Relaxed structures: Ima2 Ba2In2O5(100) on Pm-3m BaSnO3(110)

2 cells of Ba2In2O5(100) on 3 of BaSnO3(110), with [001] along [1-10]; the film is strained by +1.2% and −2.2% in the plane and +0.6% along its normal. The learned potential PET-MAD placed the film on the substrate, for up to three pairs of terminations. DFT then relaxed up to 6 Å on each side of the interface, with the rest of the substrate held and the rest of the film rigid, and the same atoms of each slab alone.

The interface (45 Ba, 24 In, 123 O and 21 Sn atoms), relaxed in r2SCAN+rVV10:
213
Lattice="0 5.8312 0 -12.3698 0 0 0 0 60.48" pbc="T T F"
O -10.307 4.471 6.873
O -6.184 4.471 6.873
O -2.061 4.471 6.873
Ba -8.245 5.684 7.881
Ba -4.122 5.684 7.881
Ba 0.001 5.684 7.881
O -8.245 2.621 8.025
O -4.122 2.621 8.025
O 0.001 2.621 8.025
Sn -10.307 2.974 8.122
Sn -6.183 2.974 8.122
Sn -2.06 2.974 8.122
O -10.308 1.304 9.32
O -6.185 1.304 9.32
O -2.061 1.304 9.32
O -10.312 4.23 9.693
O -6.188 4.23 9.693
O -2.065 4.23 9.693
O -8.247 0.017 10.952
O -4.124 0.017 10.952
O -0.001 0.017 10.952
Ba -8.249 2.889 11.003
Ba -4.126 2.889 11.003
Ba -0.003 2.889 11.003
Sn -10.309 5.826 10.956
Sn -6.185 5.826 10.956
Sn -2.062 5.826 10.956
O -10.308 1.458 12.425
O -6.185 1.458 12.425
O -2.062 1.458 12.425
O -10.308 4.373 12.425
O -6.185 4.373 12.425
O -2.062 4.373 12.425
Ba -8.246 0 13.883
Ba -4.123 0 13.883
Ba 0 0 13.883
Sn -10.308 2.916 13.883
O -8.246 2.916 13.883
Sn -6.185 2.916 13.883
O -4.123 2.916 13.883
Sn -2.062 2.916 13.883
O 0 2.916 13.883
O -10.308 1.458 15.341
O -6.185 1.458 15.341
O -2.062 1.458 15.341
O -10.308 4.373 15.341
O -6.185 4.373 15.341
O -2.062 4.373 15.341
Sn -10.308 0 16.798
O -8.246 0 16.798
Sn -6.185 0 16.798
O -4.123 0 16.798
Sn -2.062 0 16.798
O 0 0 16.798
Ba -8.246 2.916 16.798
Ba -4.123 2.916 16.798
Ba 0 2.916 16.798
O -10.308 1.458 18.256
O -6.185 1.458 18.256
O -2.062 1.458 18.256
O -10.308 4.373 18.256
O -6.185 4.373 18.256
O -2.062 4.373 18.256
Ba -8.246 0 19.714
Ba -4.123 0 19.714
Ba 0 0 19.714
Sn -10.308 2.916 19.714
O -8.246 2.916 19.714
Sn -6.185 2.916 19.714
O -4.123 2.916 19.714
Sn -2.062 2.916 19.714
O 0 2.916 19.714
O -10.308 1.458 21.172
O -6.185 1.458 21.172
O -2.062 1.458 21.172
O -10.308 4.373 21.172
O -6.185 4.373 21.172
O -2.062 4.373 21.172
O -8.234 0.005 22.51
Sn -10.258 0 22.642
Sn -6.221 0 22.635
Sn -2.07 0.001 22.632
Ba -12.315 2.916 22.577
Ba -8.261 2.914 22.616
Ba -4.162 2.917 22.579
O -4.126 5.83 22.615
O -0.015 5.829 22.65
O -10.352 1.483 24.028
O -6.078 1.503 24.037
O -10.333 4.346 24.028
O -6.092 4.326 24.035
O -2.14 1.386 24.19
O -2.141 4.451 24.186
O -0.011 2.925 25.353
Ba -12.173 0.002 25.462
Ba -4.338 0.002 25.487
Sn -10.257 2.915 25.498
Sn -6.342 2.915 25.493
Sn -2.006 2.921 25.462
O -8.293 2.866 25.637
O -4.001 2.926 25.768
O -10.653 1.522 26.988
O -5.983 1.508 26.962
O -10.63 4.319 26.978
O -6.007 4.331 26.951
Ba -8.299 0.025 27.133
O -1.757 2.943 27.449
In -11.987 2.933 27.824
In -4.685 2.932 27.81
O -8.099 0.031 29.606
O -1.837 0.022 29.809
O -11.657 2.946 29.79
O -4.88 2.95 29.751
Ba -11.522 0.035 30.119
Ba -5.171 0.035 30.147
Ba -8.283 2.954 30.084
Ba -2.057 2.96 30.235
In -8.26 0.035 31.805
O -9.768 1.538 31.811
O -9.817 4.412 31.801
In -2.055 0.036 31.946
O -3.677 4.456 31.948
O -6.697 1.506 31.953
O -3.621 1.498 31.95
In -11.353 2.953 32.039
O -6.71 4.385 31.951
In -5.145 2.952 32.06
O -0.499 1.493 32.162
O -0.492 4.417 32.166
Ba -11.233 0.057 33.822
Ba -5.048 0.057 33.822
Ba -8.329 2.967 33.817
Ba -2.144 2.967 33.817
O -11.015 2.863 34.286
O -4.83 2.863 34.286
O -8.569 5.758 34.291
O -2.384 5.758 34.291
In -7.859 0.219 36.188
In -1.674 0.219 36.188
O -7.436 2.271 36.189
O -1.252 2.271 36.189
In -11.716 3.131 36.188
In -5.531 3.131 36.188
O -12.137 5.185 36.188
O -5.952 5.185 36.188
O -11.011 2.858 38.087
O -4.826 2.858 38.087
O -8.57 5.756 38.084
O -2.385 5.756 38.084
Ba -11.232 0.055 38.553
Ba -5.047 0.055 38.553
Ba -8.331 2.971 38.559
Ba -2.146 2.971 38.559
O -6.708 1.51 40.248
O -0.523 1.51 40.248
O -6.665 4.43 40.255
O -0.481 4.43 40.255
In -8.236 0.036 40.386
In -2.051 0.036 40.386
In -11.328 2.95 40.385
In -5.143 2.95 40.385
O -9.759 1.513 40.518
O -3.574 1.513 40.518
O -9.799 4.424 40.522
O -3.615 4.424 40.522
Ba -11.421 0.051 42.214
Ba -5.236 0.051 42.214
Ba -8.14 2.972 42.218
Ba -1.956 2.972 42.218
O -11.662 2.842 42.688
O -5.477 2.842 42.688
O -7.922 5.779 42.682
O -1.737 5.779 42.682
In -8.623 0.215 44.584
In -2.438 0.215 44.584
O -9.044 2.269 44.584
O -2.859 2.269 44.584
In -10.951 3.134 44.584
In -4.766 3.134 44.584
O -10.529 5.186 44.585
O -4.344 5.186 44.585
O -11.663 2.841 46.48
O -5.478 2.841 46.48
O -7.918 5.774 46.483
O -1.733 5.774 46.483
Ba -8.139 2.971 46.949
Ba -1.955 2.971 46.949
Ba -11.424 0.056 46.956
Ba -5.239 0.056 46.956
In -11.324 2.953 48.64
In -5.139 2.953 48.64
O -9.798 4.396 48.635
O -3.613 4.396 48.635
O -9.79 1.514 48.67
O -3.605 1.514 48.67
In -8.19 0.04 48.885
In -2.005 0.04 48.885
O -6.602 4.419 48.923
O -0.417 4.419 48.923
O -6.648 1.533 48.958
O -0.463 1.533 48.958
Ba -11.084 0.034 50.604
Ba -4.899 0.034 50.604
Ba -8.364 2.989 50.743
Ba -2.179 2.989 50.743
O -8.538 5.787 50.934
O -2.353 5.787 50.934
O -10.915 2.956 51.439
O -4.731 2.956 51.439
In -12.05 2.946 53.002
In -5.865 2.946 53.002
O -7.624 2.938 53.638
O -1.439 2.938 53.638

The strained slab of Ima2 Ba2In2O5(100) alone (24 Ba, 24 In and 60 O atoms), relaxed in r2SCAN+rVV10:
108
Lattice="0 5.8312 0 -12.3698 0 0 0 0 40.32" pbc="T T F"
O -1.275 2.366 7.103
In -11.695 2.389 7.495
O -10.003 1.471 7.593
In -2.481 0.798 7.661
O -4.355 1.253 7.818
O -1.546 5.802 9.262
O -11.55 3.176 9.418
Ba -8.584 2.772 9.459
O -8.1 5.577 9.502
Ba -5.518 0.012 9.639
Ba -11.078 5.773 9.681
Ba -1.888 3.149 9.798
O -3.687 4.473 11.317
O -3.583 1.574 11.406
In -2.058 0.09 11.536
O -9.784 1.498 11.486
O -6.666 1.558 11.512
O -9.838 4.387 11.595
In -8.229 5.811 11.573
O -0.552 1.543 11.741
In -11.364 2.953 11.656
In -5.138 2.968 11.774
O -0.576 4.429 11.785
O -6.607 4.437 11.907
Ba -11.23 0.063 13.435
Ba -5.045 0.063 13.435
Ba -8.325 2.973 13.43
Ba -2.14 2.973 13.43
O -11.011 2.87 13.898
O -4.827 2.87 13.898
O -8.566 5.764 13.904
O -2.381 5.764 13.904
In -7.856 0.225 15.801
In -1.671 0.225 15.801
O -7.433 2.277 15.801
O -1.248 2.277 15.801
In -11.713 3.137 15.8
In -5.528 3.137 15.8
O -12.134 5.191 15.801
O -5.949 5.191 15.801
O -11.008 2.865 17.699
O -4.823 2.865 17.699
O -8.567 5.763 17.697
O -2.382 5.763 17.697
Ba -11.229 0.062 18.166
Ba -5.044 0.062 18.166
Ba -8.328 2.978 18.172
Ba -2.143 2.978 18.172
O -6.705 1.516 19.861
O -0.52 1.516 19.861
O -6.662 4.437 19.867
O -0.477 4.437 19.867
In -8.232 0.043 19.999
In -2.048 0.043 19.999
In -11.325 2.956 19.998
In -5.14 2.956 19.998
O -9.756 1.52 20.13
O -3.571 1.52 20.13
O -9.796 4.431 20.135
O -3.611 4.431 20.135
Ba -11.418 0.058 21.826
Ba -5.233 0.058 21.826
Ba -8.137 2.979 21.831
Ba -1.952 2.979 21.831
O -11.659 2.849 22.3
O -5.474 2.849 22.3
O -7.919 5.785 22.294
O -1.734 5.785 22.294
In -8.62 0.222 24.196
In -2.435 0.222 24.196
O -9.041 2.276 24.197
O -2.856 2.276 24.197
In -10.948 3.141 24.197
In -4.763 3.141 24.197
O -10.526 5.193 24.198
O -4.341 5.193 24.198
O -11.66 2.847 26.093
O -5.475 2.847 26.093
O -7.915 5.781 26.096
O -1.73 5.781 26.096
Ba -11.42 0.062 26.568
Ba -5.235 0.062 26.568
Ba -8.136 2.978 26.562
Ba -1.951 2.978 26.562
O -9.794 4.403 28.248
O -3.609 4.403 28.248
O -9.787 1.521 28.283
O -3.602 1.521 28.283
In -11.321 2.959 28.253
In -5.136 2.959 28.253
In -8.186 0.047 28.497
In -2.001 0.047 28.497
O -6.599 4.426 28.536
O -0.414 4.426 28.536
O -6.644 1.54 28.571
O -0.46 1.54 28.571
Ba -11.081 0.04 30.216
Ba -4.896 0.04 30.216
Ba -8.361 2.995 30.356
Ba -2.176 2.995 30.356
O -8.534 5.793 30.546
O -2.349 5.793 30.546
O -10.912 2.962 31.051
O -4.727 2.962 31.051
In -12.047 2.953 32.614
In -5.862 2.953 32.614
O -7.62 2.945 33.251
O -1.435 2.945 33.251
